Relaxed structures: In0.8125Al0.1875As0.1875P0.8125/InAs0.8125P0.1875 on InP(001)

Each layer is strained to the substrate's lattice, and an alloy is one quasirandom cell.

A superlattice of the two layers (Al4As25In44P23), relaxed in r2SCAN:
96
Lattice="8.3226 0 0 0 8.3226 0 0 0 36.0319" pbc="T T T"
In 4.199 4.202 0.641
In 8.282 4.164 0.718
Al 4.217 8.275 0.67
In 8.278 8.32 0.73
As 2.21 8.311 2.099
P 6.115 8.31 2.111
As 2.11 4.167 2.188
P 6.208 4.167 2.174
In 6.169 2.071 3.612
In 6.179 6.245 3.631
In 2.154 2.055 3.699
In 2.144 6.263 3.719
P 8.3 2.078 5.015
P 8.3 6.24 5.038
P 4.189 2.086 5.246
P 4.19 6.233 5.252
Al 4.212 -0.001 6.47
In 8.27 0.004 6.464
Al 4.171 4.158 6.517
In 8.318 4.154 6.498
As 2.18 0 7.836
P 6.133 0 7.843
P 2.197 4.158 7.864
P 6.129 4.158 7.862
In 6.179 2.068 9.323
In 6.18 6.252 9.321
In 2.14 2.102 9.379
In 2.139 6.218 9.376
P 8.301 2.088 10.728
P 8.301 6.233 10.728
P 4.184 1.988 10.908
P 4.184 6.333 10.908
Al 4.212 0 12.238
In 8.281 -0.001 12.189
In 8.266 4.16 12.204
In 4.208 4.159 12.271
As 2.17 0.002 13.619
P 6.153 0.002 13.625
As 2.056 4.158 13.728
P 6.257 4.159 13.748
In 2.081 2.048 15.242
In 6.232 2.049 15.167
In 2.087 6.274 15.232
In 6.226 6.273 15.158
P 8.298 6.268 16.649
P 4.177 2.073 16.678
P 8.297 2.055 16.673
P 4.177 6.249 16.675
In 4.171 4.162 18.134
In 8.307 4.174 18.11
In 4.171 -0.001 18.15
In 8.307 8.311 18.161
As 2.073 4.174 19.683
As 6.244 4.175 19.709
As 2.083 8.31 19.707
As 6.235 8.31 19.734
In 2.072 2.087 21.245
In 6.248 2.088 21.264
In 2.113 6.236 21.291
In 6.206 6.236 21.309
As 0.004 2.082 22.836
As 4.155 2.084 22.81
As 0.003 6.241 22.836
P 4.155 6.24 22.813
In 4.159 4.203 24.332
In 4.159 8.283 24.332
In 0.001 0 24.408
In 0.001 4.163 24.408
As 2.107 4.167 25.937
As 6.215 4.167 25.937
As 2.106 8.319 25.943
As 6.216 8.319 25.943
In 2.128 2.086 27.506
In 6.196 2.086 27.509
In 2.124 6.239 27.513
In 6.201 6.239 27.516
As 0.004 2.098 29.039
P 4.16 2.088 29.028
As 0.004 6.228 29.034
P 4.16 6.239 29.027
In 4.158 0.002 30.488
In 4.157 4.164 30.508
In 0.01 4.171 30.638
In 0.008 8.317 30.582
As 6.196 4.176 32.136
As 2.113 8.315 32.108
As 6.215 8.315 32.085
As 2.134 4.177 32.163
In 2.119 2.06 33.688
In 6.212 2.062 33.655
In 2.161 6.272 33.731
In 6.175 6.27 33.697
As 8.312 2.078 35.192
As 8.314 6.246 35.188
As 4.182 1.968 35.289
P 4.185 6.355 35.288
